Relaxed crystal structures

NbS2Cl2 (C2/m), relaxed in r2SCAN+rVV10:
{"group": "C2/m", "cell": {"a": 6.258, "b": 11.107, "c": 6.668, "beta": 110.84}, "sites": [["Nb", "4g", 0, 0.129, 0], ["S", "4i", 0.3448, 0, 0.1412], ["S", "4i", 0.1513, 0, 0.3259], ["Cl", "8j", 0.2765, 0.2925, 0.2309]]}

NbVS6 (P-1), relaxed in r2SCAN+rVV10:
{"group": "P-1", "cell": {"a": 4.936, "b": 6.632, "c": 9.066, "alpha": 90.49, "beta": 97.21, "gamma": 90.03}, "sites": [["V", "2i", 0.214, 0.0932, 0.3461], ["Nb", "2i", 0.2169, 0.6472, 0.3546], ["S", "2i", 0.0249, 0.6351, 0.8085], ["S", "2i", 0.0352, 0.1268, 0.8315], ["S", "2i", 0.2591, 0.3591, 0.5402], ["S", "2i", 0.2644, 0.8915, 0.5592], ["S", "2i", 0.3692, 0.8738, 0.1617], ["S", "2i", 0.3799, 0.3642, 0.1898]]}

Nb2OS5 (P-1), relaxed in r2SCAN+rVV10:
{"group": "P-1", "cell": {"a": 5.152, "b": 6.418, "c": 9.173, "alpha": 90.53, "beta": 93.12, "gamma": 75.17}, "sites": [["Nb", "2i", 0.2, 0.0376, 0.3698], ["Nb", "2i", 0.2018, 0.6144, 0.3598], ["S", "2i", -0.0542, 0.6463, 0.816], ["S", "2i", 0.0722, 0.1192, 0.8131], ["S", "2i", 0.3084, 0.3185, 0.5653], ["O", "2i", 0.1584, 0.827, 0.5342], ["S", "2i", 0.3211, 0.8057, 0.1447], ["S", "2i", 0.4554, 0.2724, 0.2357]]}

TaNbS6 (P-1), relaxed in r2SCAN+rVV10:
{"group": "P-1", "cell": {"a": 4.978, "b": 6.747, "c": 9.18, "alpha": 90.16, "beta": 97.18, "gamma": 90.04}, "sites": [["Ta", "2i", 0.2137, 0.0971, 0.3447], ["Nb", "2i", 0.2167, 0.6494, 0.3534], ["S", "2i", 0.0252, 0.6246, 0.8122], ["S", "2i", 0.0365, 0.1317, 0.8371], ["S", "2i", 0.2596, 0.3653, 0.5428], ["S", "2i", 0.265, 0.888, 0.5632], ["S", "2i", 0.3676, 0.8694, 0.1563], ["S", "2i", 0.3799, 0.3749, 0.1868]]}

NbS3 (P-1), relaxed in r2SCAN+rVV10:
{"group": "P-1", "cell": {"a": 6.033, "b": 6.737, "c": 9.23, "alpha": 90.31, "beta": 95.85, "gamma": 124.1}, "sites": [["Nb", "2i", 0.2188, 0.2091, 0.3492], ["Nb", "2i", 0.2106, 0.7531, 0.3498], ["S", "2i", -0.0265, 0.3597, 0.1883], ["S", "2i", 0.375, 0.5603, 0.1852], ["S", "2i", -0.0336, 0.8554, 0.1625], ["S", "2i", 0.3693, 0.0554, 0.1591], ["S", "2i", 0.261, 0.5056, 0.5463], ["S", "2i", 0.2645, 0.008, 0.5611]]}
